Relaxed surfaces of Ni2Ta (I4/mmm)

Miller indices refer to the conventional cell with roughly a = 3.1 Å, c = 7.9 Å. A slab's termination, or an adsorbate's site, needn't be the most stable one. Unless it was free, the lattice is the bulk crystal's, which may come from another functional.

A (110) slab (8 Ni and 4 Ta atoms), relaxed in RPBE:
12
Lattice="4.5188 0 0 -2.2594 3.982 0 0 0 21.6783" pbc="T T F"
Ta 0 0 7.479
Ni 2.259 1.306 7.552
Ni 0 2.676 7.552
Ta 2.259 0 9.695
Ni 0 1.296 9.694
Ni 2.259 2.686 9.694
Ta 0 0 11.983
Ni 2.259 1.296 11.984
Ni 0 2.686 11.984
Ni 0 1.306 14.126
Ni 2.259 2.676 14.126
Ta 2.259 0 14.2

A (110) slab with CO added as an adsorbate (1 C, 24 Ni, 1 O and 12 Ta atoms), relaxed in RPBE with the first 18 atoms held:
38
Lattice="-6.7783 3.982 0 -6.7783 -3.982 0 0 0 21.6783" pbc="T T F"
Ta -9.038 0 6.229
Ta -4.519 0 6.229
Ta 0 0 6.229
Ni -11.297 -1.306 6.302
Ni -6.778 -1.306 6.302
Ni -2.259 -1.306 6.302
Ni -11.297 1.306 6.302
Ni -6.778 1.306 6.302
Ni -2.259 1.306 6.302
Ni -6.778 -2.686 8.444
Ni -9.038 -1.296 8.444
Ni -4.519 -1.296 8.444
Ta -11.297 0 8.445
Ta -6.778 0 8.445
Ta -2.259 0 8.445
Ni -9.038 1.296 8.444
Ni -4.519 1.296 8.444
Ni -6.778 2.686 8.444
Ni -6.752 -1.288 10.641
Ni -6.752 1.288 10.641
Ta -13.536 0 10.656
Ni -11.306 -1.29 10.788
Ni -2.224 -1.299 10.793
Ta -9.07 0 10.759
Ta -4.472 0 10.757
Ni -11.306 1.29 10.788
Ni -2.224 1.299 10.793
Ni -6.85 -2.543 12.739
Ni -6.85 2.543 12.739
Ni -9.1 -1.274 12.912
Ni -4.494 -1.289 12.884
Ta -6.794 0 12.877
Ni -9.1 1.274 12.912
Ni -4.494 1.289 12.884
Ta -2.177 0 13.107
Ta -11.359 0 13.169
C -0.164 0 14.069
O -12.626 0 14.832

A (110) slab with CO added as an adsorbate (1 C, 24 Ni, 1 O and 12 Ta atoms), relaxed in RPBE with the first 18 atoms held:
38
Lattice="-6.7783 3.982 0 -6.7783 -3.982 0 0 0 21.6783" pbc="T T F"
Ta -9.038 0 6.229
Ta -4.519 0 6.229
Ta 0 0 6.229
Ni -11.297 -1.306 6.302
Ni -6.778 -1.306 6.302
Ni -2.259 -1.306 6.302
Ni -11.297 1.306 6.302
Ni -6.778 1.306 6.302
Ni -2.259 1.306 6.302
Ni -6.778 -2.686 8.444
Ni -9.038 -1.296 8.444
Ni -4.519 -1.296 8.444
Ta -11.297 0 8.445
Ta -6.778 0 8.445
Ta -2.259 0 8.445
Ni -9.038 1.296 8.444
Ni -4.519 1.296 8.444
Ni -6.778 2.686 8.444
Ni -11.303 -1.302 10.729
Ni -6.764 -1.295 10.709
Ta -9.043 -0.004 10.731
Ta -4.518 0.005 10.73
Ta -0.002 0 10.721
Ni -6.796 1.294 10.709
Ni -2.256 1.302 10.73
Ni -2.267 -1.305 10.77
Ni -11.293 1.305 10.77
Ni -6.786 -2.667 12.847
Ni -6.775 2.667 12.848
Ni -9.044 -1.299 12.87
Ta -6.781 0 12.936
Ni -4.518 1.301 12.869
Ni -4.554 -1.336 12.999
Ta -11.319 -0.028 12.951
Ta -2.244 0.029 12.951
Ni -9.006 1.339 13.003
C -3.388 -1.981 14.406
O -3.388 -1.98 15.6

A (110) slab with CO added as an adsorbate (1 C, 24 Ni, 1 O and 12 Ta atoms), relaxed in RPBE with the first 18 atoms held:
38
Lattice="-6.7783 3.982 0 -6.7783 -3.982 0 0 0 21.6783" pbc="T T F"
Ta -9.038 0 6.229
Ta -4.519 0 6.229
Ta 0 0 6.229
Ni -11.297 -1.306 6.302
Ni -6.778 -1.306 6.302
Ni -2.259 -1.306 6.302
Ni -11.297 1.306 6.302
Ni -6.778 1.306 6.302
Ni -2.259 1.306 6.302
Ni -6.778 -2.686 8.444
Ni -9.038 -1.296 8.444
Ni -4.519 -1.296 8.444
Ta -11.297 0 8.445
Ta -6.778 0 8.445
Ta -2.259 0 8.445
Ni -9.038 1.296 8.444
Ni -4.519 1.296 8.444
Ni -6.778 2.686 8.444
Ni -11.297 -1.309 10.709
Ni -6.786 -1.295 10.735
Ni -2.251 -1.295 10.735
Ta -13.542 0 10.736
Ta -9.052 0 10.736
Ta -4.519 0 10.738
Ni -11.297 1.309 10.709
Ni -6.786 1.295 10.735
Ni -2.251 1.295 10.735
Ni -6.78 -2.671 12.876
Ni -9.036 -1.311 12.876
Ni -4.519 -1.295 12.884
Ta -6.778 0 12.941
Ta -2.26 0 12.941
Ni -9.036 1.311 12.876
Ni -4.519 1.295 12.884
Ni -6.78 2.671 12.876
Ta -11.297 0 13.01
C -11.297 0 15.195
O -11.297 0 16.351
